Relaxed structures: P-3m1 SrMg2As2(10-11) on F-43m GaN(110)

2 cells of SrMg2As2(10-11) on 5 of GaN(110), with [1-210] along [001]; the film is strained by +2.1% and −4.4% in the plane and +0.5% along its normal. The learned potential PET-MAD placed the film on the substrate, for up to three pairs of terminations. DFT then relaxed up to 6 Å on each side of the interface, with the rest of the substrate held and the rest of the film rigid, and the same atoms of each slab alone.

The interface (24 As, 60 Ga, 24 Mg, 60 N and 12 Sr atoms), relaxed in r2SCAN+rVV10:
180
Lattice="0 4.4965 0 -15.8976 0 0 0 0 51.2" pbc="T T F"
N -15.895 3.362 6.696
N -12.715 3.362 6.696
N -9.536 3.362 6.696
N -6.356 3.362 6.696
N -3.177 3.362 6.696
Ga -14.306 2.466 6.924
Ga -11.126 2.466 6.924
Ga -7.947 2.466 6.924
Ga -4.767 2.466 6.924
Ga -1.588 2.466 6.924
Ga -15.896 0.015 8.254
Ga -12.716 0.015 8.254
Ga -9.537 0.015 8.254
Ga -6.357 0.015 8.254
Ga -3.177 0.015 8.254
N -14.306 1.116 8.294
N -11.127 1.116 8.294
N -7.947 1.116 8.294
N -4.768 1.116 8.294
N -1.588 1.116 8.294
Ga -14.307 2.258 9.905
Ga -11.127 2.258 9.905
Ga -7.948 2.258 9.905
Ga -4.768 2.258 9.905
Ga -1.589 2.258 9.905
N -12.717 3.382 9.878
N -9.538 3.382 9.878
N -6.358 3.382 9.878
N -3.179 3.382 9.878
N 0.001 3.382 9.878
Ga -12.718 0 11.471
Ga -9.539 0 11.471
Ga -6.359 0 11.471
Ga -3.179 0 11.471
Ga 0 0 11.471
N -14.308 1.124 11.471
N -11.128 1.124 11.471
N -7.949 1.124 11.471
N -4.769 1.124 11.471
N -1.59 1.124 11.471
Ga -14.308 2.248 13.061
Ga -11.128 2.248 13.061
Ga -7.949 2.248 13.061
Ga -4.769 2.248 13.061
Ga -1.59 2.248 13.061
N -12.718 3.372 13.061
N -9.539 3.372 13.061
N -6.359 3.372 13.061
N -3.179 3.372 13.061
N 0 3.372 13.061
Ga -12.718 0 14.651
Ga -9.539 0 14.651
Ga -6.359 0 14.651
Ga -3.179 0 14.651
Ga 0 0 14.651
N -14.308 1.124 14.651
N -11.128 1.124 14.651
N -7.949 1.124 14.651
N -4.769 1.124 14.651
N -1.59 1.124 14.651
Ga -14.308 2.248 16.241
Ga -11.128 2.248 16.241
Ga -7.949 2.248 16.241
Ga -4.769 2.248 16.241
Ga -1.59 2.248 16.241
N -12.718 3.372 16.241
N -9.539 3.372 16.241
N -6.359 3.372 16.241
N -3.179 3.372 16.241
N 0 3.372 16.241
Ga -12.718 0 17.83
Ga -9.539 0 17.83
Ga -6.359 0 17.83
Ga -3.179 0 17.83
Ga 0 0 17.83
N -14.308 1.124 17.83
N -11.128 1.124 17.83
N -7.949 1.124 17.83
N -4.769 1.124 17.83
N -1.59 1.124 17.83
Ga -14.293 2.241 19.397
Ga -11.109 2.241 19.428
Ga -1.61 2.247 19.402
Ga -7.948 2.252 19.442
Ga -4.784 2.26 19.415
N -0.003 3.335 19.362
N -12.704 3.355 19.401
N -3.19 3.377 19.423
N -9.532 3.387 19.454
N -6.366 3.397 19.455
N -14.305 1.068 20.937
Ga -0.01 4.479 20.883
Ga -3.189 0.019 21.005
N -11.123 1.121 21.021
N -1.594 1.109 20.967
N -4.771 1.158 21.009
Ga -12.702 4.476 20.975
Ga -9.531 0.012 21.067
Ga -6.366 0.041 21.06
N -7.953 1.171 21.067
N -15.896 3.247 22.414
Ga -14.307 2.152 22.543
N -12.756 3.282 22.526
Ga -11.149 2.229 22.645
Ga -1.619 2.216 22.584
Ga -4.736 2.321 22.584
N -3.139 3.411 22.618
Ga -7.944 2.328 22.686
N -9.569 3.409 22.73
N -6.335 3.454 22.717
Ga -0.02 0.06 23.704
N -14.387 1.019 24.101
N -1.47 1.099 24.15
N -4.626 1.232 24.137
Ga -12.867 4.385 24.058
Ga -3.056 0.1 24.197
Ga -9.584 0.256 24.224
Ga -6.296 0.28 24.238
N -11.302 1.043 24.157
N -7.957 1.237 24.269
Mg -4.537 2.42 25.828
Mg -12.001 1.267 26.056
Sr -15.739 1.26 26.402
As -13.379 3.44 26.518
Sr -7.894 2.592 26.624
As -2.189 3.226 26.684
As -5.755 0.197 26.797
As -9.85 0.554 27.258
Mg -3.34 0.705 27.838
Mg -11.176 3.068 28.043
Mg -14.076 3.142 29.142
Mg -6.257 0.616 29.311
As -15.36 0.857 29.866
As -7.444 2.889 30.027
Sr -1.634 3.061 30.137
Sr -9.577 0.702 30.316
As -3.827 0.77 30.453
As -11.808 2.979 30.551
Mg -13.046 0.743 31.226
Mg -5.097 2.991 31.226
Mg -15.817 0.757 32.624
Mg -7.869 3.006 32.624
As -9.113 0.757 33.379
As -1.164 3.006 33.379
Sr -3.342 0.747 33.626
Sr -11.291 2.995 33.626
As -13.47 0.74 33.875
As -5.522 2.988 33.875
Mg -6.768 0.743 34.631
Mg -14.717 2.991 34.631
Mg -9.54 0.757 36.029
Mg -1.591 3.006 36.029
As -2.835 0.757 36.784
As -10.784 3.006 36.784
Sr -12.962 0.747 37.031
Sr -5.013 2.995 37.031
As -7.193 0.74 37.28
As -15.142 2.988 37.28
Mg -0.491 0.743 38.035
Mg -8.44 2.991 38.035
Mg -3.262 0.757 39.433
Mg -11.211 3.006 39.433
As -12.467 0.754 40.138
As -4.518 3.002 40.138
Sr -6.7 0.748 40.412
Sr -14.648 2.996 40.412
As -0.935 0.75 40.714
As -8.884 2.998 40.714
Mg -10.15 0.752 41.454
Mg -2.201 3 41.454
Mg -12.982 0.75 42.747
Mg -5.033 2.998 42.747
As -6.25 0.75 43.554
As -14.199 2.998 43.554
Sr -0.415 0.749 43.853
Sr -8.364 2.997 43.853
As -10.589 0.747 44.123
As -2.641 2.995 44.123
Mg -3.902 0.748 44.522
Mg -11.851 2.996 44.522

The strained slab of P-3m1 SrMg2As2(10-11) alone (24 As, 24 Mg and 12 Sr atoms), relaxed in r2SCAN+rVV10:
60
Lattice="0 4.4965 0 -15.8976 0 0 0 0 32" pbc="T T F"
Mg -12.408 0.754 6.808
Mg -4.46 3.002 6.808
As -5.72 0.753 7.208
As -13.668 3.002 7.207
Sr -15.892 0.75 7.474
Sr -7.944 2.997 7.474
As -10.058 0.75 7.777
As -2.108 2.998 7.777
Mg -3.325 0.751 8.582
Mg -11.273 2.999 8.583
Mg -6.158 0.75 9.875
Mg -14.107 2.998 9.876
As -15.372 0.75 10.617
As -7.423 2.998 10.617
Sr -9.605 0.75 10.921
Sr -1.657 2.999 10.921
As -3.84 0.748 11.192
As -11.789 2.996 11.192
Mg -13.045 0.746 11.897
Mg -5.096 2.994 11.897
Mg -15.817 0.76 13.295
Mg -7.868 3.008 13.295
As -9.112 0.76 14.05
As -1.163 3.008 14.05
Sr -3.341 0.749 14.296
Sr -11.29 2.998 14.296
As -13.47 0.743 14.546
As -5.521 2.991 14.546
Mg -6.767 0.746 15.301
Mg -14.716 2.994 15.301
Mg -9.539 0.76 16.699
Mg -1.59 3.008 16.699
As -2.834 0.76 17.455
As -10.783 3.008 17.455
Sr -12.961 0.749 17.701
Sr -5.012 2.998 17.701
As -7.192 0.743 17.951
As -15.141 2.991 17.951
Mg -0.49 0.746 18.706
Mg -8.439 2.994 18.706
Mg -3.261 0.76 20.104
Mg -11.21 3.008 20.104
As -12.466 0.757 20.809
As -4.517 3.005 20.809
Sr -6.699 0.751 21.082
Sr -14.648 2.999 21.082
As -0.934 0.752 21.385
As -8.883 3 21.385
Mg -10.149 0.754 22.125
Mg -2.201 3.002 22.125
Mg -12.981 0.752 23.418
Mg -5.032 3.001 23.418
As -6.249 0.752 24.224
As -14.198 3.001 24.224
Sr -0.414 0.751 24.524
Sr -8.363 3 24.524
As -10.589 0.75 24.793
As -2.64 2.998 24.793
Mg -3.902 0.75 25.192
Mg -11.85 2.998 25.192
